Relaxed surfaces of Ca4RhSn (C2/c)

Miller indices refer to the conventional cell with roughly a = 9.2 Å, b = 14.0 Å, c = 6.2 Å, beta = 114.8°. A slab's termination, or an adsorbate's site, needn't be the most stable one. Unless it was free, the lattice is the bulk crystal's, which may come from another functional.

A (010) slab (16 Ca, 4 Rh and 4 Sn atoms), relaxed in RPBE:
24
Lattice="6.3507 0 0 -2.2077 8.4357 0 0 0 26.9216" pbc="T T F"
Ca 0.023 1.081 7.582
Ca 0.944 7.355 7.582
Sn 0.484 4.218 8.12
Ca 3.178 2.443 8.97
Ca 4.14 5.993 8.97
Rh 4.763 0 9.786
Rh 1.588 0 9.859
Ca 0.003 2.41 10.837
Ca 0.965 6.026 10.837
Sn 3.659 4.218 11.894
Ca 3.211 0.973 12.232
Ca 4.107 7.463 12.232
Ca 5.211 3.245 14.69
Ca 2.107 5.19 14.69
Sn 4.763 0 15.027
Ca 2.069 1.808 16.084
Ca -1.101 6.628 16.084
Rh 0.484 4.218 17.063
Rh 3.659 4.218 17.136
Ca 5.244 1.775 17.952
Ca 2.074 6.661 17.952
Sn 1.588 0 18.801
Ca 2.048 3.137 19.34
Ca -1.08 5.299 19.34

A (010) slab with H added as an adsorbate (16 Ca, 1 H, 4 Rh and 4 Sn atoms), relaxed in RPBE with the first 15 atoms held:
25
Lattice="6.3507 0 0 -2.2077 8.4357 0 0 0 26.9216" pbc="T T F"
Ca 0.023 1.081 6.332
Ca 0.944 7.355 6.332
Sn 0.484 4.218 6.87
Ca 3.178 2.443 7.72
Ca 4.14 5.993 7.72
Rh 4.763 0 8.536
Rh 1.588 0 8.609
Ca 0.003 2.41 9.587
Ca 0.965 6.026 9.587
Sn 3.659 4.218 10.644
Ca 3.211 0.973 10.982
Ca 4.107 7.463 10.982
Ca 5.211 3.245 13.44
Ca 2.107 5.19 13.44
Sn 4.763 0 13.777
Ca 2.047 1.717 14.846
Ca -1.108 6.577 14.853
Rh 0.633 4.22 15.806
Rh 3.501 4.259 15.776
Ca 2.071 6.779 16.75
Ca 5.267 1.948 16.812
Sn -0.746 8.382 17.571
Ca -1.086 5.165 18.052
Ca 2.234 3.055 18.183
H 4.466 3.115 18.75

A (010) slab with H added as an adsorbate (16 Ca, 1 H, 4 Rh and 4 Sn atoms), relaxed in RPBE with the first 15 atoms held:
25
Lattice="6.3507 0 0 -2.2077 8.4357 0 0 0 26.9216" pbc="T T F"
Ca 0.023 1.081 6.332
Ca 0.944 7.355 6.332
Sn 0.484 4.218 6.87
Ca 3.178 2.443 7.72
Ca 4.14 5.993 7.72
Rh 4.763 0 8.536
Rh 1.588 0 8.609
Ca 0.003 2.41 9.587
Ca 0.965 6.026 9.587
Sn 3.659 4.218 10.644
Ca 3.211 0.973 10.982
Ca 4.107 7.463 10.982
Ca 5.211 3.245 13.44
Ca 2.107 5.19 13.44
Sn 4.763 0 13.777
Ca 2.061 1.814 14.863
Ca -1.093 6.622 14.863
Rh 0.484 4.218 15.75
Rh 3.659 4.218 15.903
Ca 5.193 1.777 16.691
Ca 2.125 6.659 16.691
Sn 1.588 0 17.533
Ca 1.923 3.163 18.205
Ca -0.955 5.272 18.205
H 0.484 4.218 19.487

A (010) slab with H added as an adsorbate (16 Ca, 1 H, 4 Rh and 4 Sn atoms), relaxed in RPBE with the first 15 atoms held:
25
Lattice="6.3507 0 0 -2.2077 8.4357 0 0 0 26.9216" pbc="T T F"
Ca 0.023 1.081 6.332
Ca 0.944 7.355 6.332
Sn 0.484 4.218 6.87
Ca 3.178 2.443 7.72
Ca 4.14 5.993 7.72
Rh 4.763 0 8.536
Rh 1.588 0 8.609
Ca 0.003 2.41 9.587
Ca 0.965 6.026 9.587
Sn 3.659 4.218 10.644
Ca 3.211 0.973 10.982
Ca 4.107 7.463 10.982
Ca 5.211 3.245 13.44
Ca 2.107 5.19 13.44
Sn 4.763 0 13.777
Ca -1.089 6.603 14.811
Ca 2.074 1.858 14.879
Rh 0.474 4.24 15.828
Rh 3.653 4.244 15.88
Ca 2.1 6.678 16.633
Ca 5.204 1.883 16.727
Sn 1.538 0.059 17.559
Ca 2.035 3.277 18.119
Ca -1.086 5.363 18.101
H -0.555 7.6 19.137

A (010) slab with OH added as an adsorbate (16 Ca, 1 H, 1 O, 4 Rh and 4 Sn atoms), relaxed in RPBE with the first 15 atoms held:
26
Lattice="6.3507 0 0 -2.2077 8.4357 0 0 0 26.9216" pbc="T T F"
Ca 0.023 1.081 6.332
Ca 0.944 7.355 6.332
Sn 0.484 4.218 6.87
Ca 3.178 2.443 7.72
Ca 4.14 5.993 7.72
Rh 4.763 0 8.536
Rh 1.588 0 8.609
Ca 0.003 2.41 9.587
Ca 0.965 6.026 9.587
Sn 3.659 4.218 10.644
Ca 3.211 0.973 10.982
Ca 4.107 7.463 10.982
Ca 5.211 3.245 13.44
Ca 2.107 5.19 13.44
Sn 4.763 0 13.777
Ca 2.052 1.704 14.854
Ca -1.115 6.563 14.878
Rh 0.649 4.214 15.8
Rh 3.493 4.249 15.759
Ca 5.282 1.935 16.815
Ca 2.072 6.763 16.76
Sn -0.757 8.359 17.6
Ca -1.076 5.123 18.086
Ca 2.269 3.025 18.195
O 4.49 3.066 18.891
H 4.79 2.579 19.678

A (010) slab with OH added as an adsorbate (16 Ca, 1 H, 1 O, 4 Rh and 4 Sn atoms), relaxed in RPBE with the first 15 atoms held:
26
Lattice="6.3507 0 0 -2.2077 8.4357 0 0 0 26.9216" pbc="T T F"
Ca 0.023 1.081 6.332
Ca 0.944 7.355 6.332
Sn 0.484 4.218 6.87
Ca 3.178 2.443 7.72
Ca 4.14 5.993 7.72
Rh 4.763 0 8.536
Rh 1.588 0 8.609
Ca 0.003 2.41 9.587
Ca 0.965 6.026 9.587
Sn 3.659 4.218 10.644
Ca 3.211 0.973 10.982
Ca 4.107 7.463 10.982
Ca 5.211 3.245 13.44
Ca 2.107 5.19 13.44
Sn 4.763 0 13.777
Ca 2.08 1.901 14.903
Ca -1.075 6.704 14.859
Rh 0.353 4.235 15.75
Rh 3.815 4.234 15.915
Ca 5.198 1.71 16.738
Ca 2.121 6.584 16.677
Sn 1.664 0.05 17.55
Ca 1.949 3.228 18.202
Ca -0.917 5.346 18.29
O 0.741 4.531 19.572
H 0.931 4.802 20.483

A (110) slab (16 Ca, 4 Rh and 4 Sn atoms, net moment 0.6 μB), relaxed in r2SCAN+rVV10 with the first 8 atoms held:
24
Lattice="6.1881 0 0 2.0082 8.0693 0 0 0 27.2729" pbc="T T F"
Ca 1.968 6.098 11.668
Ca 6.17 1.529 12.104
Ca 5.062 7.633 12.579
Sn 4.641 4.357 12.68
Sn 7.735 7.579 14.592
Ca 1.126 4.303 14.694
Ca 4.198 2.337 15.169
Ca 4.22 5.838 15.605
Ca 3.03 0.649 7.678
Sn 3.01 3.798 7.919
Ca 1.922 6.69 8.034
Ca 6.164 2.383 8.48
Ca 4.948 5.72 9.708
Rh 1.394 0.149 10.007
Rh 4.674 0.083 9.981
Ca 3.094 2.419 10.658
Ca 1.086 1.447 16.615
Rh 2.786 3.718 17.266
Rh 5.694 3.784 17.292
Ca 7.428 6.216 17.565
Ca 4.204 1.484 18.793
Ca 4.267 5.246 19.239
Sn 1.17 0.069 19.354
Ca 1.15 3.218 19.595

A (010) slab (16 Ca, 4 Rh and 4 Sn atoms, net moment 0.6 μB), relaxed in r2SCAN+rVV10:
24
Lattice="6.1881 0 0 -2.1717 8.2355 0 0 0 26.6399" pbc="T T F"
Ca 0.023 1.07 7.541
Ca 0.9 7.166 7.541
Sn 0.461 4.118 8.142
Ca 3.122 2.397 8.921
Ca 3.988 5.838 8.921
Rh 4.641 0 9.731
Rh 1.547 0 9.796
Ca 0.021 2.348 10.781
Ca 0.902 5.887 10.781
Sn 3.555 4.118 11.792
Ca 3.121 0.95 12.128
Ca 3.989 7.286 12.128
Ca 5.075 3.168 14.512
Ca 2.036 5.068 14.512
Sn 4.641 0 14.848
Ca 1.988 1.769 15.859
Ca -1.065 6.466 15.859
Rh 0.461 4.118 16.844
Rh 3.555 4.118 16.909
Ca 5.074 1.72 17.719
Ca 2.036 6.515 17.719
Sn 1.547 0 18.498
Ca 1.986 3.048 19.099
Ca -1.063 5.187 19.099

A (021) slab (24 Ca, 6 Rh and 6 Sn atoms, net moment 2 μB), relaxed in r2SCAN+rVV10 with the first 12 atoms held:
36
Lattice="9.0876 0 0 -1.8842 8.9669 0 0 0 27.5987" pbc="T T F"
Ca 6.089 3.777 11.85
Ca 7.296 0.422 12.463
Ca -1.1 6.868 12.647
Rh 5.046 6.435 12.733
Ca 2.991 4.432 13.404
Sn -0.223 3.942 13.713
Sn 4.58 1.655 13.886
Ca 1.366 1.165 14.195
Rh 6.515 8.129 14.866
Ca 3.573 7.696 14.952
Ca 6.149 5.175 15.136
Ca 7.356 1.82 15.749
Ca 3.536 0.507 7.719
Ca 2.263 5.605 7.958
Ca 5.207 3.529 8.319
Ca 0.181 1.186 8.712
Rh 2.442 3.006 8.777
Sn 6.199 0.817 9.485
Sn -0.058 7.446 9.569
Ca 5.76 6.858 9.739
Rh 3.703 4.731 10.449
Ca 0.611 4.281 10.612
Ca 3.299 1.636 10.941
Ca 2.739 7.317 11.239
Ca -0.266 7.247 16.36
Ca 1.058 3.961 16.658
Ca 3.746 1.315 16.986
Rh 0.654 0.866 17.15
Ca 5.8 7.705 17.86
Sn 2.531 7.118 18.029
Sn 7.246 4.78 18.114
Rh 1.915 2.591 18.822
Ca 4.176 4.411 18.887
Ca 8.238 2.068 19.28
Ca 0.21 8.959 19.641
Ca 0.821 5.09 19.88

A (11-1) slab (16 Ca, 4 Rh and 4 Sn atoms, net moment 1.6 μB), relaxed in r2SCAN+rVV10:
24
Lattice="8.3154 0 0 3.5537 7.7402 0 0 0 25.5406" pbc="T T F"
Ca 10.495 4.775 8.121
Ca 5.724 4.819 8.533
Ca 8.975 1.68 8.855
Rh 3.71 6.766 9.249
Ca 5.801 0.082 9.328
Sn 3.626 2.417 9.859
Sn 8.263 5.111 10.582
Ca 6.03 7.348 10.982
Ca 3.095 5.237 11.447
Rh 7.965 0.439 11.474
Ca 6.267 2.825 11.464
Ca 9.515 2.644 12.422
Ca 9.175 7.519 13.119
Rh 7.171 1.983 14.066
Ca 7.279 4.925 14.093
Ca 4.108 7.337 14.077
Ca 4.344 2.815 14.558
Sn 10.428 5.051 14.959
Sn 3.195 0.005 15.682
Ca 9.336 2.34 16.212
Rh 6.664 3.397 16.292
Ca 6.161 0.743 16.685
Ca 4.651 5.344 17.008
Ca 8.195 5.388 17.42

A (31-2) slab (40 Ca, 10 Rh and 10 Sn atoms, net moment 3.8 μB), relaxed in r2SCAN+rVV10 with the first 18 atoms held:
60
Lattice="9.0876 0 0 -3.2196 15.19 0 0 0 27.6614" pbc="T T F"
Ca -1.1 6.385 11.602
Sn 4.134 10.567 12.204
Ca -1.74 11.085 12.466
Ca 4.213 0.137 12.634
Sn 7.426 0.654 12.896
Ca 3.573 4.836 13.498
Ca -0.153 3.492 13.665
Ca 5.411 7.842 13.667
Rh 6.515 5.133 13.825
Rh 0.315 12.691 13.836
Ca 1.419 9.983 13.995
Ca -2.105 14.332 13.996
Ca 3.258 12.988 14.164
Sn 2.623 1.98 14.766
Ca 5.837 2.498 15.028
Ca -0.518 6.74 15.196
Sn 2.696 7.257 15.458
Ca -1.158 11.439 16.06
Ca 1.415 1.949 7.744
Ca 0.781 6.885 8.339
Ca 5.591 5.135 8.576
Ca 2.784 9.893 8.819
Ca -1.722 11.787 8.828
Ca 0.387 14.528 8.89
Ca 7.225 1.062 9.101
Rh -2.405 14.618 9.103
Rh 3.508 7.12 9.215
Sn 4.21 2.256 9.275
Sn -0.475 4.02 9.378
Ca 5.729 8.588 10.078
Ca 2.54 4.637 10.185
Sn -0.143 9.257 10.311
Ca 4.942 13.382 10.887
Ca 1.191 1.277 11.125
Ca 1.297 12.031 11.223
Rh -1.104 13.626 11.264
Rh 4.966 6.124 11.372
Ca 6.135 3.404 11.513
Ca 2.501 7.801 11.676
Ca 4.329 10.024 15.986
Ca 0.695 14.42 16.149
Rh 1.864 11.701 16.289
Rh 7.934 4.198 16.398
Ca 5.533 5.793 16.438
Ca -0.229 1.357 16.537
Ca 1.888 4.442 16.775
Sn 6.973 8.567 17.35
Ca 4.29 13.187 17.476
Ca 1.101 9.237 17.583
Sn -1.783 13.804 18.283
Sn 5.84 0.379 18.387
Rh 3.322 10.705 18.447
Ca 2.825 1.572 18.56
Rh 0.148 3.207 18.558
Ca 6.443 3.296 18.771
Ca -0.536 6.037 18.834
Ca 4.046 7.931 18.842
Ca 1.239 12.689 19.085
Ca 6.049 10.939 19.323
Ca 8.635 0.686 19.918

A (130) slab (24 Ca, 6 Rh and 6 Sn atoms, net moment 0.6 μB), relaxed in r2SCAN+rVV10 with the first 14 atoms held:
36
Lattice="6.1881 0 0 -0.1634 14.1689 0 0 0 28.0949" pbc="T T F"
Ca 2.891 12.55 11.947
Ca 5.142 8.608 12.114
Ca 6.17 0.321 12.518
Ca 5.084 5.017 12.471
Ca 2.048 9.482 13.67
Sn 5.564 11.496 13.664
Rh 0.461 6.974 14.021
Rh 3.555 7.004 14.074
Sn 4.641 2.481 14.431
Ca 1.968 4.496 14.425
Ca 5.12 8.96 15.624
Ca 4.034 13.657 15.577
Ca 5.062 5.37 15.981
Ca 1.126 1.428 16.148
Ca 5.992 13.946 7.527
Ca 3.115 1.642 8.211
Ca 2.861 12.201 8.562
Ca 0.081 2.844 9.699
Rh 4.771 0.033 9.884
Rh 1.387 0.088 9.909
Sn 3.203 4.313 9.879
Ca 5.955 11.596 10.385
Sn 2.486 9.768 10.521
Ca 2.059 6.764 11.405
Ca 3.127 1.807 11.652
Ca 0.889 12.171 16.443
Ca 1.957 7.214 16.69
Sn 1.531 4.21 17.574
Ca 4.249 2.382 17.71
Sn 0.814 9.664 18.215
Rh 2.629 13.89 18.186
Rh 5.433 13.945 18.211
Ca 3.936 11.133 18.396
Ca 1.156 1.777 19.533
Ca 0.902 12.335 19.884
Ca 4.212 0.032 20.568

A (20-1) slab (24 Ca, 6 Rh and 6 Sn atoms, net moment 0.2 μB), relaxed in r2SCAN+rVV10 with the first 12 atoms held:
36
Lattice="9.0876 0 0 -1.5109 8.9611 0 0 0 27.1218" pbc="T T F"
Ca 6.001 5.716 11.853
Ca 0.639 4.38 12.077
Rh 3.581 4.189 12.475
Sn -0.311 7.479 12.475
Ca 2.903 7.058 12.874
Ca 2.477 1.548 13.098
Ca 6.061 8.551 14.024
Ca 5.636 3.041 14.248
Sn -0.238 2.62 14.647
Rh 4.958 5.91 14.647
Ca 7.9 5.719 15.045
Ca 2.538 4.383 15.269
Ca 3.363 2.286 7.613
Ca 7.165 1.102 7.858
Ca 0.261 3.79 8.4
Rh 0.872 1.028 8.545
Sn 6.271 4.074 8.637
Ca 7.33 7.12 8.867
Ca 3.433 5.258 9.653
Ca 1.311 8.534 9.877
Rh 2.194 2.623 10.289
Sn 4.569 8.266 10.378
Ca 5.003 2.266 10.801
Ca 8.742 1.097 11.019
Ca 1.308 0.04 16.103
Ca 3.536 7.833 16.321
Sn 3.97 1.833 16.744
Rh 6.345 7.476 16.833
Ca 7.227 1.565 17.245
Ca 5.106 4.841 17.469
Ca 1.208 2.979 18.255
Sn 2.267 6.025 18.485
Rh 0.09 0.11 18.576
Ca -0.81 6.309 18.722
Ca 2.884 0.035 19.264
Ca 5.176 7.813 19.509

A (11-2) slab (32 Ca, 8 Rh and 8 Sn atoms, net moment 0.3 μB), relaxed in r2SCAN+rVV10:
48
Lattice="8.3154 0 0 0.2864 14.167 0 0 0 27.0411" pbc="T T F"
Rh 8.576 13.898 7.959
Ca 5.659 0.128 8.25
Ca 2.97 8.787 8.54
Ca 8.014 11.417 8.583
Ca 0.451 2.177 8.916
Sn 4.884 11.205 8.965
Ca 2.069 5.27 9.134
Ca 2.622 13.386 9.308
Ca 5.622 4.839 9.406
Ca 6.374 8.442 9.706
Sn 3.561 2.27 9.789
Rh 8.16 13.922 10.528
Rh 3.882 6.914 10.563
Ca 6.223 1.899 11.454
Sn 8.174 4.457 11.568
Ca 1.155 7.525 11.631
Ca 5.826 12.551 11.685
Ca 4.039 9.551 11.971
Ca 1.312 1.302 12.249
Ca 0.871 11.896 12.202
Ca 3.026 4.434 12.349
Ca 5.88 6.492 12.66
Sn 7.176 9.39 12.938
Rh 7.196 0.065 13.446
Rh 3.179 7.171 13.595
Sn 3.485 12.013 14.103
Ca 4.495 0.744 14.381
Ca 7.349 2.802 14.692
Ca 0.748 5.933 14.792
Ca 1.474 9.507 14.839
Ca 6.622 11.852 15.07
Ca 4.835 8.852 15.356
Ca 1.19 13.878 15.41
Sn 2.2 2.778 15.473
Ca 4.151 5.337 15.587
Rh 6.492 0.322 16.478
Rh 2.501 7.481 16.513
Sn 6.814 4.966 17.253
Ca 4.287 12.961 17.335
Ca 4.753 2.397 17.635
Ca 8.039 8.017 17.733
Ca 8.305 1.966 17.907
Ca 1.609 5.059 18.125
Sn 5.777 10.198 18.076
Ca 2.647 9.986 18.458
Ca 7.691 12.616 18.501
Ca 4.715 7.108 18.792
Rh 2.085 7.505 19.082

A (11-2) slab (48 Ca, 12 Rh and 12 Sn atoms, net moment 2.1 μB), relaxed in r2SCAN+rVV10:
72
Lattice="8.3154 0 0 0.2864 14.167 0 0 0 33.0452" pbc="T T F"
Rh 8.516 13.568 8.058
Ca 5.899 13.976 8.35
Ca 2.869 8.514 8.59
Ca 0.393 1.874 8.933
Ca 7.968 11.105 8.868
Sn 4.806 10.923 9.089
Ca 2.032 4.958 9.166
Ca 2.566 13.113 9.398
Ca 5.597 4.518 9.466
Ca 6.244 8.11 9.697
Sn 3.516 1.97 9.881
Rh 3.812 6.633 10.633
Rh 8.132 13.644 10.635
Ca 6.175 1.614 11.549
Sn 8.137 4.174 11.627
Ca 1.045 7.232 11.585
Ca 5.825 12.257 11.811
Ca 3.977 9.307 12
Ca 1.213 1.134 12.307
Ca 3.018 4.166 12.379
Ca 0.888 11.722 12.41
Ca 5.87 6.234 12.696
Sn 7.101 9.162 12.932
Rh 3.162 6.882 13.527
Rh 7.434 13.973 13.573
Ca 4.389 0.404 14.409
Sn 3.445 11.594 14.481
Ca 1.451 9.037 14.646
Ca 7.298 2.54 14.808
Ca 0.767 5.572 14.826
Ca 6.621 11.586 15.162
Ca 4.796 8.59 15.384
Ca 1.184 13.684 15.542
Sn 2.125 2.513 15.554
Ca 4.128 5.112 15.614
Rh 6.468 0.12 16.401
Rh 2.412 7.218 16.645
Ca 4.752 2.225 17.432
Sn 6.755 4.825 17.491
Ca 7.982 7.821 17.503
Ca 4.37 12.914 17.661
Ca 2.546 9.918 17.883
Ca 8.113 1.766 18.219
Ca 1.583 4.797 18.237
Ca 7.715 12.468 18.399
Ca 4.491 6.934 18.636
Sn 5.722 9.911 18.565
Rh 5.718 0.455 19.519
Rh 1.732 7.531 19.472
Sn 2.065 12.343 20.113
Ca 3.01 1.104 20.349
Ca 8.279 9.783 20.636
Ca 5.862 3.172 20.666
Ca 7.667 6.204 20.738
Ca 5.19 12.197 21.045
Ca 3.342 9.248 21.234
Sn 0.743 3.164 21.418
Ca 7.835 0.106 21.46
Ca 2.705 5.723 21.497
Rh 5.069 0.704 22.413
Rh 1.034 7.861 22.41
Sn 5.364 5.368 23.165
Ca 2.922 13.395 23.349
Ca 3.283 2.819 23.58
Ca 6.6 8.391 23.647
Ca 6.848 2.379 23.879
Sn 4.36 10.582 23.956
Ca 0.172 5.464 24.112
Ca 1.199 10.399 24.177
Ca 6.298 12.991 24.455
Ca 3.267 7.529 24.695
Rh 0.65 7.936 24.987

A (15-1) slab (40 Ca, 10 Rh and 10 Sn atoms, net moment 1.7 μB), relaxed in r2SCAN+rVV10 with the first 24 atoms held:
60
Lattice="8.517 0 0 -0.3139 16.4903 0 0 0 29.1201" pbc="T T F"
Ca 2.245 12.075 12.546
Rh 1.972 6.772 12.699
Ca 0.096 9.098 12.761
Ca 8.395 1.964 13.015
Sn 5.442 3.283 13.112
Ca 7.825 5.633 13.121
Ca 5.426 10.651 13.481
Sn 7.809 13.001 13.49
Ca 4.855 14.32 13.587
Ca 4.637 7.186 13.841
Rh 2.761 9.512 13.903
Ca 2.489 4.208 14.056
Ca 4.137 1.013 15.064
Rh 3.55 12.2 15.217
Ca 1.674 14.526 15.279
Ca 1.456 7.392 15.533
Sn 7.02 8.711 15.63
Ca 0.885 11.061 15.639
Sn 1.183 1.939 16.008
Ca 7.004 16.079 15.999
Ca 6.747 3.258 16.105
Ca 6.215 12.614 16.359
Rh 4.339 14.939 16.421
Ca 4.067 9.636 16.574
Ca 7.513 1.305 7.598
Ca 5.202 15.088 7.98
Sn 4.581 1.832 8.489
Ca 1.807 16.119 8.539
Ca 1.852 3.403 8.556
Rh 7.626 15.558 9.2
Ca 0.547 6.67 10.074
Rh 0.358 1.441 10.186
Ca 6.969 3.677 10.189
Ca 6.667 13.034 10.443
Sn 3.601 14.281 10.613
Ca 6.141 0.268 10.883
Ca 3.848 5.307 10.973
Sn 6.232 7.615 11.079
Ca 3.368 8.871 11.091
Ca 3.016 1.793 11.335
Rh 1.173 4.126 11.297
Ca 0.648 15.243 11.634
Ca 5.663 6.469 17.486
Rh 5.452 1.096 17.823
Ca 3.61 3.428 17.785
Ca 2.944 12.841 18.03
Sn 0.08 14.096 18.041
Ca 2.464 16.405 18.147
Ca 0.484 4.953 18.237
Sn 2.71 7.43 18.507
Ca 8.162 8.678 18.677
Ca 8.174 1.545 18.931
Rh 6.267 3.781 18.935
Ca 5.765 15.042 19.046
Rh 7.203 6.154 19.92
Ca 4.773 1.818 20.564
Sn 2.044 3.389 20.631
Ca 4.505 5.593 20.581
Ca 1.109 6.624 21.14
Ca 7.629 3.916 21.522

A (11-2) slab (32 Ca, 8 Rh and 8 Sn atoms, net moment 0.5 μB), relaxed in r2SCAN+rVV10 with the first 20 atoms held:
48
Lattice="8.3154 0 0 0.2864 14.167 0 0 0 26.1252" pbc="T T F"
Ca 1.128 7.504 11.428
Ca 6.088 2.052 11.599
Sn 8.155 4.542 11.614
Ca 5.932 12.638 11.609
Ca 3.121 4.65 11.995
Ca 3.987 9.619 12.044
Ca 1.175 1.631 12.43
Sn 7.268 9.727 12.425
Ca 1.019 12.216 12.44
Ca 5.98 6.764 12.611
Rh 7.17 0.091 13.514
Rh 3.205 7.145 13.527
Ca 4.395 0.472 14.43
Ca 0.884 5.605 14.611
Ca 1.327 9.187 14.601
Sn 3.393 11.676 14.616
Ca 7.254 2.586 15.046
Ca 6.674 11.784 14.997
Sn 2.219 2.694 15.427
Ca 4.729 8.765 15.432
Rh 8.533 14.042 8.1
Ca 5.627 0.268 8.245
Rh 4.395 6.919 8.162
Ca 2.813 9.075 8.298
Ca 2.272 5.402 8.649
Ca 7.976 11.58 8.946
Sn 4.743 11.413 8.982
Ca 0.414 2.333 9.066
Ca 5.76 4.893 9.303
Ca 6.21 8.565 9.373
Ca 2.603 13.637 9.367
Sn 3.583 2.435 9.673
Rh 3.838 7.069 10.674
Rh 8.158 14.132 10.681
Ca 4.265 5.213 15.459
Ca 1.214 13.863 15.633
Rh 2.45 7.315 16.617
Rh 6.492 0.19 16.663
Sn 6.808 4.819 17.385
Ca 8.011 7.796 17.599
Ca 4.45 12.858 17.583
Ca 4.618 2.326 17.716
Ca 1.656 4.931 17.94
Ca 2.6 9.876 17.911
Sn 5.823 9.984 18.172
Ca 8.199 1.84 18.251
Ca 7.791 12.382 18.581
Ca 4.624 6.956 18.652

A (33-2) slab (40 Ca, 10 Rh and 10 Sn atoms, net moment 1.6 μB), relaxed in r2SCAN+rVV10 with the first 20 atoms held:
60
Lattice="8.3154 0 0 -2.7026 18.727 0 0 0 25.0458" pbc="T T F"
Ca 6.388 2.006 10.691
Ca -0.32 7.368 10.689
Ca 2.792 12.025 10.723
Ca -1.861 15.16 10.696
Ca 4.151 4.416 12.086
Ca 5.759 9.778 12.084
Ca 2.991 15.351 12.079
Ca -1.662 18.485 12.052
Sn 0.725 10.105 12.307
Rh 5.675 6.881 12.508
Rh 0.216 16.23 12.538
Sn 5.166 13.006 12.739
Ca 7.553 4.626 12.994
Ca 2.9 7.76 12.967
Ca 0.132 13.333 12.962
Ca 1.74 18.695 12.96
Ca -0.563 7.951 14.35
Ca 3.099 11.086 14.323
Ca 2.206 2.379 14.355
Ca -2.105 15.744 14.357
Ca -0.054 14.201 7.385
Ca 4.535 11.51 7.457
Ca 7.353 5.939 7.58
Ca 5.421 0.699 7.735
Ca 1.326 9.573 8.121
Ca 0.667 0.759 8.297
Rh 6.941 3.046 8.303
Rh 1.932 12.513 8.288
Ca 4.248 4.005 8.408
Ca 3.421 14.908 8.354
Sn 6.48 9.273 8.483
Sn 1.987 6.414 8.574
Ca 4.618 7.244 9.783
Ca 0.868 3.887 9.882
Ca -0.721 11.854 9.915
Ca 0.969 17.117 9.863
Rh 0.933 14.272 10.135
Sn 4.248 17.57 10.078
Sn 3.125 1.6 10.292
Rh 6.407 4.922 10.3
Rh -0.515 18.189 14.746
Sn 5.468 2.784 14.754
Rh 4.958 8.84 14.911
Sn 1.643 5.542 14.968
Ca 6.612 11.257 15.13
Ca 7.725 0.498 15.164
Ca 4.923 5.995 15.183
Ca 1.273 15.867 15.262
Sn 3.904 16.698 16.472
Ca 4.345 0.379 16.637
Sn -0.589 13.838 16.563
Rh 1.652 1.338 16.742
Ca -0.388 3.626 16.749
Ca 2.47 8.203 16.692
Rh 3.959 10.598 16.758
Ca 4.565 13.538 16.925
Ca 3.173 3.686 17.311
Ca -1.462 17.173 17.466
Ca 1.356 11.602 17.589
Ca 5.945 8.91 17.661

A (011) slab (32 Ca, 8 Rh and 8 Sn atoms, net moment 2.1 μB), relaxed in r2SCAN+rVV10:
48
Lattice="9.1627 0 0 -2.7126 14.9521 0 0 0 24.345" pbc="T T F"
Ca 0.075 9.806 7.408
Ca 0.081 5.606 7.714
Ca 8.004 2.363 8.001
Ca 3.091 11.665 7.997
Sn 4.869 14.254 8.056
Ca -1.058 14.754 8.111
Ca 3.937 5.713 8.243
Rh 0.29 12.257 8.696
Rh 6.652 4.897 8.755
Sn 1.867 3.151 8.98
Ca 6.83 7.705 9.168
Ca 6.573 11.748 9.256
Ca 5.084 2.982 10.027
Sn 0.748 7.618 10.049
Ca 2.156 14.112 10.033
Ca 0.73 10.739 10.762
Rh 5.28 5.936 10.879
Ca 3.74 8.515 10.875
Rh -0.796 13.379 10.928
Ca 8.216 4.837 10.978
Ca 5.484 14.547 11.127
Ca 2.257 1.216 11.538
Ca 2.539 5.268 11.495
Sn 3.751 11.679 11.634
Sn 5.412 1.204 12.711
Ca 6.906 11.667 12.807
Ca 6.624 7.615 12.85
Ca 0.966 13.288 13.218
Ca 0.946 8.046 13.367
Rh -1.916 14.456 13.417
Ca 5.422 4.368 13.47
Rh 3.882 6.947 13.466
Ca 8.433 2.144 13.583
Sn -0.748 5.265 14.296
Ca 4.079 9.902 14.318
Ca 4.294 13.723 14.312
Ca 2.589 1.136 15.089
Ca 2.333 5.178 15.177
Sn 7.295 9.733 15.365
Rh 8.872 0.626 15.649
Rh 2.51 7.987 15.59
Ca 5.226 7.17 16.102
Ca -1.655 13.082 16.234
Ca 6.072 1.218 16.348
Ca 1.159 10.52 16.344
Sn 1.581 13.581 16.289
Ca -0.081 7.277 16.631
Ca -0.075 3.078 16.937
